Relaxed structures: Nb8Co

Films of Nb8Co with (100) faces were cut to different thicknesses. Each has the bulk's composition, and bare surfaces. The in-plane lattice was held at the bulk's, and all atoms relaxed.

Nb8Co (I4/mmm), relaxed in PBEsol:
{"group": "I4/mmm", "cell": {"a": 9.593, "c": 3.259}, "sites": [["Co", "2a", 0, 0, 0], ["Nb", "8h", 0.1611, 0.1611, 0.5], ["Nb", "8i", 0, 0.3289, 0]]}

The (100) surface of Nb8Co (I4/mmm), 4.8 Å film, spin-polarized, relaxed in PBEsol:
9
Lattice="9.5925 0 0 0 3.2589 0 0 0 16.2871" pbc="T T F"
Nb 0 0 6.746
Nb 3.348 0 6.744
Nb 6.245 0 6.744
Nb 1.684 1.629 8.144
Co 4.796 1.629 8.144
Nb 7.908 1.629 8.144
Nb 0 0 9.541
Nb 3.348 0 9.543
Nb 6.245 0 9.543

The (100) surface of Nb8Co (I4/mmm), 4.8 Å film, spin-polarized, relaxed in r2SCAN (doubtful):
9
Lattice="9.6681 0 0 0 3.293 0 0 0 16.2871" pbc="T T F"
Nb 0 0 6.732
Nb 3.322 0 6.729
Nb 6.346 0 6.729
Nb 1.691 1.647 8.144
Co 4.834 1.647 8.144
Nb 7.977 1.647 8.144
Nb 0 0 9.555
Nb 3.322 0 9.559
Nb 6.346 0 9.559

The (100) surface of Nb8Co (I4/mmm), 9.6 Å film, spin-polarized, relaxed in PBEsol:
18
Lattice="9.5925 0 0 0 3.2589 0 0 0 21.0856" pbc="T T F"
Nb 0 0 6.631
Nb 3.558 0 6.702
Nb 6.035 0 6.702
Nb 1.662 1.629 8.057
Nb 7.931 1.629 8.057
Co 4.796 1.629 8.335
Nb 0 0 9.669
Nb 3.227 0 9.714
Nb 6.365 0 9.714
Nb 1.569 1.629 11.372
Nb 4.796 1.629 11.417
Nb 8.024 1.629 11.372
Co 0 0 12.75
Nb 3.135 0 13.029
Nb 6.458 0 13.029
Nb 1.239 1.629 14.384
Nb 8.354 1.629 14.384
Nb 4.796 1.629 14.455

The (100) surface of Nb8Co (I4/mmm), 9.6 Å film, spin-polarized, relaxed in r2SCAN (doubtful):
18
Lattice="9.6681 0 0 0 3.293 0 0 0 21.0856" pbc="T T F"
Nb 0 0 6.599
Nb 3.578 0 6.635
Nb 6.091 0 6.635
Nb 1.682 1.647 8.015
Nb 7.986 1.647 8.015
Co 4.834 1.647 8.281
Nb 0 0 9.648
Nb 3.25 0 9.702
Nb 6.419 0 9.702
Nb 1.585 1.647 11.383
Nb 4.834 1.647 11.438
Nb 8.084 1.647 11.383
Co 0 0 12.805
Nb 3.152 0 13.071
Nb 6.516 0 13.071
Nb 1.257 1.647 14.451
Nb 4.834 1.647 14.487
Nb 8.412 1.647 14.451

The (100) surface of Nb8Co (I4/mmm), 14.4 Å film, spin-polarized, relaxed in PBEsol:
27
Lattice="9.5925 0 0 0 3.2589 0 0 0 25.8842" pbc="T T F"
Nb 0 0 6.655
Nb 3.55 0 6.688
Nb 6.042 0 6.688
Nb 1.655 1.629 8.074
Nb 7.937 1.629 8.074
Co 4.796 1.629 8.283
Nb 0 0 9.716
Nb 3.229 0 9.694
Nb 6.364 0 9.694
Nb 4.796 1.629 11.329
Nb 1.538 1.629 11.391
Nb 8.054 1.629 11.391
Co 0 0 12.942
Nb 3.137 0 12.942
Nb 6.456 0 12.942
Nb 1.538 1.629 14.493
Nb 8.054 1.629 14.493
Nb 4.796 1.629 14.555
Nb 0 0 16.168
Nb 3.229 0 16.19
Nb 6.364 0 16.19
Co 4.796 1.629 17.601
Nb 1.655 1.629 17.81
Nb 7.937 1.629 17.81
Nb 0 0 19.229
Nb 3.55 0 19.196
Nb 6.042 0 19.196

The (100) surface of Nb8Co (I4/mmm), 14.4 Å film, spin-polarized, relaxed in r2SCAN (doubtful):
27
Lattice="9.6681 0 0 0 3.293 0 0 0 25.8842" pbc="T T F"
Nb 0 0 6.587
Nb 3.583 0 6.584
Nb 6.086 0 6.584
Nb 1.675 1.647 7.991
Nb 7.994 1.647 7.991
Co 4.834 1.647 8.215
Nb 3.251 0 9.646
Nb 6.417 0 9.646
Nb 0 0 9.661
Nb 4.834 1.647 11.315
Nb 1.556 1.647 11.366
Nb 8.112 1.647 11.366
Co 0 0 12.942
Nb 3.164 0 12.942
Nb 6.504 0 12.942
Nb 1.556 1.647 14.518
Nb 8.112 1.647 14.518
Nb 4.834 1.647 14.57
Nb 0 0 16.223
Nb 3.251 0 16.239
Nb 6.417 0 16.239
Co 4.834 1.647 17.669
Nb 1.675 1.647 17.893
Nb 7.994 1.647 17.893
Nb 0 0 19.297
Nb 3.583 0 19.3
Nb 6.086 0 19.3

The (100) surface of Nb8Co (I4/mmm), 19.2 Å film, relaxed in PBEsol:
36
Lattice="9.5925 0 0 0 3.2589 0 0 0 30.6828" pbc="T T F"
Nb 0 0 6.65
Nb 3.546 0 6.697
Nb 6.047 0 6.697
Nb 1.66 1.629 8.068
Nb 7.933 1.629 8.068
Co 4.796 1.629 8.29
Nb 0 0 9.704
Nb 3.227 0 9.709
Nb 6.366 0 9.709
Nb 4.796 1.629 11.337
Nb 1.543 1.629 11.385
Nb 8.049 1.629 11.385
Co 0 0 12.91
Nb 3.147 0 12.946
Nb 6.446 0 12.946
Nb 1.541 1.629 14.478
Nb 8.051 1.629 14.478
Nb 4.796 1.629 14.595
Nb 0 0 16.088
Nb 3.255 0 16.205
Nb 6.338 0 16.205
Nb 1.649 1.629 17.737
Nb 7.943 1.629 17.737
Co 4.796 1.629 17.773
Nb 0 0 19.346
Nb 3.253 0 19.298
Nb 6.339 0 19.298
Nb 1.569 1.629 20.974
Nb 4.796 1.629 20.979
Nb 8.023 1.629 20.974
Co 0 0 22.393
Nb 3.137 0 22.614
Nb 6.456 0 22.614
Nb 1.25 1.629 23.986
Nb 4.796 1.629 24.032
Nb 8.342 1.629 23.986

The (100) surface of Nb8Co (I4/mmm), 19.2 Å film, relaxed in r2SCAN:
36
Lattice="9.6681 0 0 0 3.293 0 0 0 30.6828" pbc="T T F"
Nb 0 0 6.594
Nb 3.589 0 6.629
Nb 6.079 0 6.629
Nb 1.678 1.647 8.007
Nb 7.99 1.647 8.007
Co 4.834 1.647 8.214
Nb 0 0 9.653
Nb 3.253 0 9.663
Nb 6.415 0 9.663
Nb 4.834 1.647 11.297
Nb 1.554 1.647 11.354
Nb 8.114 1.647 11.354
Co 0 0 12.892
Nb 3.17 0 12.926
Nb 6.498 0 12.926
Nb 1.552 1.647 14.468
Nb 8.116 1.647 14.468
Nb 4.834 1.647 14.591
Nb 0 0 16.092
Nb 3.282 0 16.214
Nb 6.386 0 16.214
Nb 1.664 1.647 17.757
Co 4.834 1.647 17.791
Nb 8.004 1.647 17.757
Nb 3.28 0 19.329
Nb 6.388 0 19.329
Nb 0 0 19.386
Nb 1.581 1.647 21.02
Nb 4.834 1.647 21.029
Nb 8.087 1.647 21.02
Co 0 0 22.468
Nb 3.156 0 22.676
Nb 6.512 0 22.676
Nb 1.245 1.647 24.053
Nb 4.834 1.647 24.089
Nb 8.423 1.647 24.053
